Relaxed surfaces of La4MgMo2O12 (R-3)

Miller indices refer to the conventional cell with roughly a = 5.7 Å, c = 27.0 Å. A slab's termination, or an adsorbate's site, needn't be the most stable one. Unless it was free, the lattice is the bulk crystal's, which may come from another functional.

A (0001) slab (8 La, 2 Mg, 4 Mo and 24 O atoms), relaxed in r2SCAN+U with the first 20 atoms held:
38
Lattice="5.6611 0 0 -2.8306 4.9027 0 0 0 31.1157" pbc="T T F"
Mg 0 3.268 9.989
O 0.4 1.593 11.119
La 2.831 1.634 11.147
O -1.651 3.76 11.119
O 1.251 4.452 11.119
Mo 0 0 12.276
O 1.663 0.465 13.172
O 4.427 1.208 13.172
O 2.402 3.23 13.172
La 0 3.268 13.412
La 2.831 1.634 15.196
O 0.429 1.673 15.436
O -1.596 3.695 15.436
O 1.167 4.437 15.436
Mo 0 0 16.331
O 1.579 0.45 17.489
O 4.482 1.143 17.489
La 0 3.268 17.461
O 2.431 3.31 17.489
Mg 2.831 1.634 18.619
O 1.256 1.302 6.725
O 3.406 3.245 6.71
O 4.071 0.455 6.753
La 0.011 3.323 6.821
Mo 2.844 1.624 7.592
O 1.625 2.833 8.804
O -0.431 4.866 8.78
La 2.827 4.888 8.777
O 4.374 2.057 8.882
O -1.539 2.848 19.72
La 0.005 0.016 19.828
O 3.262 0.04 19.83
O 1.208 2.068 19.806
Mo -0.015 3.279 21.016
La 2.818 1.577 21.788
O -1.249 4.447 21.85
O -0.581 1.659 21.899
O 1.57 3.599 21.885

A (0001) slab with H added as an adsorbate (1 H, 8 La, 2 Mg, 4 Mo and 24 O atoms, net moment 1 μB), relaxed in r2SCAN+U with the first 14 atoms held:
39
Lattice="5.6611 0 0 -2.8306 4.9027 0 0 0 31.1157" pbc="T T F"
O 1.256 1.302 6.728
O 3.406 3.245 6.713
O 4.071 0.455 6.757
La 0.011 3.323 6.824
Mo 2.844 1.624 7.595
O 1.625 2.833 8.808
O -0.431 4.866 8.784
La 2.827 4.888 8.781
O 4.374 2.057 8.886
Mg 0 3.268 9.992
O 0.4 1.593 11.123
O -1.651 3.76 11.123
O 1.251 4.452 11.123
La 2.831 1.634 11.15
Mo -2.817 4.9 12.286
O 1.73 0.446 13.184
O 4.499 1.136 13.185
O 2.442 3.182 13.197
La 0.047 3.274 13.423
La 2.784 1.621 15.212
O 0.4 1.708 15.437
O -1.648 3.764 15.447
O 1.108 4.459 15.443
Mo 2.828 4.887 16.334
O 1.591 0.436 17.539
O 4.547 1.071 17.548
La 0.026 3.261 17.519
O 2.407 3.253 17.476
Mg 2.859 1.608 18.62
O -1.61 2.801 19.748
O 0.498 4.842 19.812
La -2.777 4.894 19.791
O 1.274 2.108 19.857
Mo -0.049 3.219 21.017
La 2.812 1.573 21.792
O -0.54 1.541 21.897
O -1.208 4.508 21.861
O 1.683 3.658 22.242
H 2.122 4.495 22.472

A (0001) slab with H added as an adsorbate (1 H, 8 La, 2 Mg, 4 Mo and 24 O atoms, net moment 1 μB), relaxed in r2SCAN+U with the first 14 atoms held:
39
Lattice="5.6611 0 0 -2.8306 4.9027 0 0 0 31.1157" pbc="T T F"
O 1.256 1.302 6.728
O 3.406 3.245 6.713
O 4.071 0.455 6.757
La 0.011 3.323 6.824
Mo 2.844 1.624 7.595
O 1.625 2.833 8.808
O -0.431 4.866 8.784
La 2.827 4.888 8.781
O 4.374 2.057 8.886
Mg 0 3.268 9.992
O 0.4 1.593 11.123
O -1.651 3.76 11.123
O 1.251 4.452 11.123
La 2.831 1.634 11.15
Mo -2.817 4.898 12.285
O 1.73 0.443 13.19
O 4.494 1.135 13.182
O 2.442 3.184 13.192
La 0.05 3.274 13.423
La 2.801 1.615 15.209
O 0.392 1.727 15.406
O -1.682 3.747 15.466
O 1.119 4.448 15.468
Mo 0.023 0.039 16.339
O 1.665 0.528 17.426
O 4.572 1.148 17.535
La 0.057 3.314 17.522
O 2.456 3.382 17.615
Mg 2.854 1.643 18.626
O 0.438 4.875 19.72
O 1.174 2.036 19.832
La 2.851 4.863 19.802
O 4.069 2.727 19.885
Mo 0.039 3.335 21.022
La 2.837 1.683 21.797
O 1.742 3.721 21.848
O -1.167 4.601 21.897
O -0.46 1.636 22.271
H 0.047 0.84 22.499

A (0001) slab (8 La, 2 Mg, 4 Mo and 24 O atoms), relaxed in r2SCAN+U with the first 14 atoms held:
38
Lattice="5.6611 0 0 -2.8306 4.9027 0 0 0 31.1157" pbc="T T F"
O 1.256 1.302 6.728
O 3.406 3.245 6.713
O 4.071 0.455 6.757
La 0.011 3.323 6.824
Mo 2.844 1.624 7.595
O 1.625 2.833 8.808
O -0.431 4.866 8.784
La 2.827 4.888 8.781
O 4.374 2.057 8.886
Mg 0 3.268 9.992
O 0.4 1.593 11.123
O -1.651 3.76 11.123
O 1.251 4.452 11.123
La 2.831 1.634 11.15
Mo -2.817 4.898 12.285
O 1.731 0.446 13.185
O 4.499 1.136 13.185
O 2.441 3.182 13.192
La 0.049 3.273 13.422
La 2.793 1.613 15.209
O 0.398 1.711 15.437
O -1.653 3.751 15.438
O 1.12 4.455 15.452
Mo -2.811 4.893 16.34
O 1.645 0.447 17.485
La 0.045 3.263 17.501
O 2.435 3.274 17.501
O 4.579 1.067 17.57
Mg 2.868 1.628 18.607
O -1.524 2.827 19.746
La 0.036 0 19.849
O 3.287 0.026 19.842
O 1.223 2.067 19.797
Mo 0.021 3.266 21.031
La 2.864 1.567 21.789
O -0.533 1.642 21.917
O 1.624 3.58 21.882
O -1.204 4.422 21.87
